Relaxed surfaces of PbVO3Cl (Pnma)

Miller indices refer to the conventional cell with roughly a = 10.0 Å, b = 5.3 Å, c = 7.2 Å. A slab's termination, or an adsorbate's site, needn't be the most stable one. Unless it was free, the lattice is the bulk crystal's, which may come from another functional.

A (100) slab (8 Cl, 24 O, 8 Pb and 8 V atoms), relaxed in r2SCAN+rVV10:
48
Lattice="5.2468 0 0 0 7.0934 0 0 0 33.0936" pbc="T T F"
Pb 3.935 0.699 7.458
O 3.935 5.181 7.624
Cl 1.312 6.729 7.944
O 2.675 2.691 8.16
O 5.196 2.691 8.16
V 3.935 4.017 8.724
V 1.312 3.033 9.291
O 0.035 4.342 9.903
O 2.589 4.342 9.903
Cl 3.935 0.356 10.113
O 1.312 1.905 10.439
Pb 1.312 6.277 10.76
Pb 3.935 2.832 12.292
O 3.935 5.476 12.63
Cl 1.312 3.947 12.988
O 2.659 0.825 13.15
O 5.211 0.825 13.15
V 3.935 6.63 13.755
V 1.312 0.513 14.323
O 0.033 6.317 14.935
O 2.59 6.317 14.935
Cl 3.935 3.193 15.091
O 1.312 1.665 15.448
Pb 1.312 4.321 15.793
Pb 3.935 0.774 17.3
O 3.935 5.211 17.646
Cl 1.312 6.74 18.002
O 2.656 2.77 18.159
O 5.214 2.77 18.159
V 3.935 4.059 18.77
V 1.312 3.084 19.338
O 0.036 4.371 19.944
O 2.588 4.371 19.944
Cl 3.935 0.4 20.106
O 1.312 1.929 20.463
Pb 1.312 6.378 20.802
Pb 3.935 2.731 22.334
O 3.935 5.451 22.654
Cl 1.312 3.903 22.981
O 2.658 0.796 23.191
O 5.212 0.796 23.191
V 3.935 6.58 23.803
V 1.312 0.47 24.369
O 0.051 6.238 24.934
O 2.572 6.238 24.934
Cl 3.935 3.182 25.149
O 1.312 1.634 25.47
Pb 1.312 4.245 25.636

A (100) slab (12 Cl, 36 O, 12 Pb and 12 V atoms), relaxed in r2SCAN+rVV10 with the first 26 atoms held:
72
Lattice="5.2468 0 0 0 7.0934 0 0 0 43.1196" pbc="T T F"
Pb 1.312 4.292 15.788
Pb 3.935 0.745 17.306
O 3.935 5.187 17.645
Cl 1.312 6.711 18.001
O 2.655 2.749 18.157
O 5.215 2.749 18.157
V 3.935 4.032 18.766
V 1.312 3.061 19.341
O 0.032 4.344 19.95
O 2.592 4.344 19.95
Cl 3.935 0.382 20.106
O 1.312 1.906 20.461
Pb 1.312 6.348 20.801
Pb 3.935 2.801 22.319
O 3.935 5.453 22.658
Cl 1.312 3.929 23.014
O 2.655 0.798 23.17
O 5.215 0.798 23.17
V 3.935 6.608 23.779
V 1.312 0.485 24.354
O 0.032 6.296 24.963
O 2.592 6.296 24.963
Cl 3.935 3.165 25.119
O 1.312 1.641 25.474
Pb 1.312 4.292 25.814
Pb 3.935 0.745 27.332
Pb 3.935 0.685 7.456
O 3.935 5.17 7.623
Cl 1.312 6.718 7.943
O 2.675 2.679 8.159
O 5.195 2.679 8.159
V 3.935 4.005 8.723
V 1.312 3.02 9.289
O 0.035 4.33 9.901
O 2.588 4.33 9.901
Cl 3.935 0.342 10.112
O 1.312 1.892 10.437
Pb 1.312 6.262 10.76
Pb 3.935 2.809 12.29
O 3.935 5.454 12.629
Cl 1.312 3.926 12.984
O 2.659 0.803 13.149
O 5.211 0.803 13.149
V 3.935 6.608 13.755
V 1.312 0.489 14.323
O 0.033 6.294 14.934
O 2.59 6.294 14.934
Cl 3.935 3.169 15.089
O 1.312 1.642 15.447
O 3.935 5.188 27.672
Cl 1.312 6.716 28.031
O 2.656 2.747 28.186
O 5.214 2.747 28.186
V 3.935 4.036 28.797
V 1.312 3.061 29.365
O 0.035 4.349 29.971
O 2.588 4.349 29.971
Cl 3.935 0.38 30.135
O 1.312 1.908 30.491
Pb 1.312 6.355 30.83
Pb 3.935 2.716 32.36
O 3.935 5.439 32.682
Cl 1.312 3.889 33.007
O 2.658 0.783 33.219
O 5.212 0.783 33.219
V 3.935 6.567 33.831
V 1.312 0.458 34.396
O 0.052 6.225 34.961
O 2.572 6.225 34.961
Cl 3.935 3.171 35.176
O 1.312 1.623 35.497
Pb 1.312 4.231 35.663
